Relaxed surfaces of Ti6O11 (P-1)

Miller indices refer to the conventional cell with roughly a = 5.6 Å, b = 7.1 Å, c = 9.7 Å, alpha = 89.8°, beta = 79.8°, gamma = 71.5°. A slab's termination, or an adsorbate's site, needn't be the most stable one. Unless it was free, the lattice is the bulk crystal's, which may come from another functional.

A (111) slab (44 O and 24 Ti atoms, net moment 6 μB), relaxed in r2SCAN with the first 30 atoms held:
68
Lattice="7.5069 0 0 1.1335 10.2158 0 0 0 26.3455" pbc="T T F"
Ti 2.245 7.199 11.087
O 6.432 2.293 11.848
O 1.263 4.078 11.792
O 4.087 0.383 11.857
O 3.519 5.922 11.869
O 2.957 8.74 11.876
O 5.542 7.673 12.016
O 3.825 3.121 12.144
O 5.993 5.063 12.144
O 8.25 6.857 12.075
O 1.488 1.316 12.185
O 7.823 9.705 12.171
Ti 7.809 5.146 12.938
Ti 3.17 1.528 13.149
Ti 5.538 3.337 13.149
Ti 7.116 8.213 13.19
Ti 1.952 9.992 13.191
Ti 4.817 6.395 13.399
O 2.504 0.028 14.162
O 4.813 1.839 14.153
O 6.632 6.477 14.191
O 1.308 8.414 14.192
O 7.081 3.865 14.33
O 4.378 4.685 14.255
O 7.415 0.945 14.487
O 2.166 2.806 14.461
O 1.608 5.614 14.473
O 3.867 7.466 14.547
O 6.202 9.254 14.487
Ti 2.877 4.341 15.246
O 1.837 0.904 7.514
O 8.01 9.229 7.588
Ti 1.9 10.025 8.503
Ti 3.02 1.466 8.878
Ti 7.348 8.116 8.918
O 6.649 6.452 9.277
O 4.739 1.535 9.356
O 1.52 8.216 9.608
O 7.447 0.972 9.698
O 2.151 2.863 9.743
O 4.395 4.676 9.739
O 3.587 10.126 9.659
O 4.084 7.443 9.887
O 6.319 9.199 9.913
Ti 5.256 6.103 10.437
Ti 5.747 0.735 10.786
Ti 3.056 4.2 10.9
Ti 4.574 9.014 10.916
Ti 0.631 2.318 10.963
Ti 0.554 2.525 15.427
Ti 4.5 9.227 15.378
Ti 5.755 0.59 15.55
Ti 2.078 7.34 15.455
Ti 7.377 5.438 15.901
O 6.311 2.34 16.424
O 1.041 4.095 16.452
O 4.057 0.362 16.641
O 8.237 6.864 16.603
O 2.979 8.683 16.602
O 1.538 1.419 16.683
O 3.608 3.325 16.727
O 7.895 10.004 16.979
O 5.983 5.092 17.06
Ti 5.285 3.428 17.419
Ti 2.107 10.077 17.465
Ti 3.227 1.52 17.838
O 2.157 0.422 18.826
O 4.624 2.318 18.752

A (111) slab (44 O and 24 Ti atoms, net moment 6 μB), relaxed in r2SCAN with the first 36 atoms held:
68
Lattice="7.5069 0 0 1.1335 10.2158 0 0 0 26.3455" pbc="T T F"
O 1.837 0.904 6.264
O 8.01 9.229 6.338
Ti 1.9 10.025 7.253
Ti 3.02 1.466 7.628
Ti 7.348 8.116 7.668
O 6.649 6.452 8.027
O 4.739 1.535 8.106
O 7.447 0.972 8.448
O 1.52 8.216 8.358
O 3.587 10.126 8.409
O 2.151 2.863 8.493
O 4.395 4.676 8.489
O 4.084 7.443 8.637
O 6.319 9.199 8.663
Ti 5.256 6.103 9.187
Ti 5.747 0.735 9.536
Ti 3.056 4.2 9.65
Ti 0.631 2.318 9.713
Ti 4.574 9.014 9.666
Ti 2.245 7.199 9.837
O 1.263 4.078 10.542
O 4.087 0.383 10.607
O 6.432 2.293 10.598
O 3.519 5.922 10.619
O 2.957 8.74 10.626
O 8.25 6.857 10.825
O 5.542 7.673 10.766
O 1.488 1.316 10.935
O 3.825 3.121 10.894
O 5.993 5.063 10.894
O 7.823 9.705 10.921
Ti 7.809 5.146 11.688
Ti 3.17 1.528 11.899
Ti 5.538 3.337 11.899
Ti 7.116 8.213 11.94
Ti 1.952 9.992 11.941
Ti 4.878 6.326 12.172
O 1.34 8.41 12.942
O 3.691 10.169 12.943
O 4.841 1.828 12.96
O 2.119 2.759 13.036
O 4.401 4.657 13.044
O 6.705 6.443 12.989
O 7.09 3.863 13.055
O 7.429 0.874 13.248
O 1.777 5.666 13.21
O 6.315 9.172 13.402
O 4.033 7.367 13.506
Ti 2.797 4.162 13.927
Ti 2.149 7.381 14.137
Ti 0.497 2.489 14.173
Ti 4.546 9.193 14.179
Ti 5.77 0.611 14.324
Ti 7.432 5.469 14.66
O 1.137 4.115 15.122
O 6.338 2.37 15.213
O 0.848 6.864 15.334
O 4.086 0.347 15.439
O 1.58 1.44 15.402
O 3.626 3.307 15.427
O 2.976 8.71 15.355
O 6.066 5.118 15.835
O 7.916 10.065 15.808
Ti 5.292 3.473 16.166
Ti 2.127 10.114 16.22
Ti 3.246 1.543 16.579
O 4.622 2.389 17.501
O 2.161 0.484 17.585

A (111) slab with CO added as an adsorbate (1 C, 45 O and 24 Ti atoms, net moment 6 μB), relaxed in r2SCAN with the first 36 atoms held:
70
Lattice="7.5069 0 0 1.1335 10.2158 0 0 0 26.3455" pbc="T T F"
O 1.837 0.904 6.264
O 8.01 9.229 6.338
Ti 1.9 10.025 7.253
Ti 3.02 1.466 7.628
Ti 7.348 8.116 7.668
O 6.649 6.452 8.027
O 4.739 1.535 8.106
O 7.447 0.972 8.448
O 1.52 8.216 8.358
O 3.587 10.126 8.409
O 2.151 2.863 8.493
O 4.395 4.676 8.489
O 4.084 7.443 8.637
O 6.319 9.199 8.663
Ti 5.256 6.103 9.187
Ti 5.747 0.735 9.536
Ti 3.056 4.2 9.65
Ti 0.631 2.318 9.713
Ti 4.574 9.014 9.666
Ti 2.245 7.199 9.837
O 1.263 4.078 10.542
O 4.087 0.383 10.607
O 6.432 2.293 10.598
O 3.519 5.922 10.619
O 2.957 8.74 10.626
O 8.25 6.857 10.825
O 5.542 7.673 10.766
O 1.488 1.316 10.935
O 3.825 3.121 10.894
O 5.993 5.063 10.894
O 7.823 9.705 10.921
Ti 7.809 5.146 11.688
Ti 3.17 1.528 11.899
Ti 5.538 3.337 11.899
Ti 7.116 8.213 11.94
Ti 1.952 9.992 11.941
Ti 4.796 6.259 12.169
O 4.837 1.806 12.875
O 6.598 6.472 12.932
O 1.339 8.37 12.885
O 3.692 10.207 12.898
O 2.067 2.735 13.034
O 7.055 3.874 13.019
O 4.417 4.667 12.997
O 1.585 5.628 13.123
O 7.421 0.901 13.243
O 4.036 7.446 13.369
O 6.283 9.172 13.357
Ti 0.582 2.514 14.107
Ti 2.782 4.366 14.135
Ti 4.524 9.186 14.113
Ti 2.172 7.207 14.296
Ti 5.787 0.606 14.355
Ti 7.341 5.464 14.608
O 6.272 2.383 15.117
O 3.593 2.868 15.137
O 1.033 4.085 15.142
O 2.88 8.91 15.149
O 8.181 6.905 15.288
O 4.08 0.225 15.413
O 1.471 1.454 15.462
C 3.329 5.68 15.507
O 6.01 5.099 15.732
O 7.812 10.054 15.817
Ti 5.082 3.485 15.973
O 3.374 6.652 16.195
Ti 2.05 10.108 16.225
Ti 3.216 1.457 16.508
O 4.491 2.467 17.393
O 2.147 0.367 17.542

A (111) slab with CO added as an adsorbate (1 C, 45 O and 24 Ti atoms, net moment 6 μB), relaxed in r2SCAN with the first 36 atoms held:
70
Lattice="7.5069 0 0 1.1335 10.2158 0 0 0 26.3455" pbc="T T F"
O 1.837 0.904 6.264
O 8.01 9.229 6.338
Ti 1.9 10.025 7.253
Ti 3.02 1.466 7.628
Ti 7.348 8.116 7.668
O 6.649 6.452 8.027
O 4.739 1.535 8.106
O 7.447 0.972 8.448
O 1.52 8.216 8.358
O 3.587 10.126 8.409
O 2.151 2.863 8.493
O 4.395 4.676 8.489
O 4.084 7.443 8.637
O 6.319 9.199 8.663
Ti 5.256 6.103 9.187
Ti 5.747 0.735 9.536
Ti 3.056 4.2 9.65
Ti 0.631 2.318 9.713
Ti 4.574 9.014 9.666
Ti 2.245 7.199 9.837
O 1.263 4.078 10.542
O 4.087 0.383 10.607
O 6.432 2.293 10.598
O 3.519 5.922 10.619
O 2.957 8.74 10.626
O 8.25 6.857 10.825
O 5.542 7.673 10.766
O 1.488 1.316 10.935
O 3.825 3.121 10.894
O 5.993 5.063 10.894
O 7.823 9.705 10.921
Ti 7.809 5.146 11.688
Ti 3.17 1.528 11.899
Ti 5.538 3.337 11.899
Ti 7.116 8.213 11.94
Ti 1.952 9.992 11.941
Ti 4.875 6.336 12.166
O 4.826 1.843 12.928
O 4.382 4.666 13.023
O 6.697 6.447 12.988
O 1.317 8.435 12.962
O 3.675 10.18 12.956
O 2.111 2.738 13.075
O 7.073 3.868 13.068
O 7.437 0.939 13.201
O 1.77 5.673 13.209
O 6.254 9.158 13.365
O 4.007 7.383 13.47
Ti 2.781 4.175 13.891
Ti 2.131 7.41 14.173
Ti 4.519 9.194 14.183
Ti 5.796 0.575 14.316
Ti 0.508 2.414 14.274
Ti 7.419 5.445 14.636
O 1.139 4.102 15.101
O 6.319 2.342 15.207
O 0.834 6.844 15.337
O 2.997 8.676 15.343
O 4.076 0.339 15.391
O 3.618 3.353 15.387
O 1.521 1.454 15.516
O 7.919 9.984 15.658
O 6.07 5.104 15.824
Ti 5.258 3.469 16.141
Ti 2.056 9.968 16.444
Ti 3.208 1.513 16.553
O 4.597 2.413 17.469
O 2.299 0.448 17.631
C 1.409 8.573 18.013
O 1.003 7.941 18.861
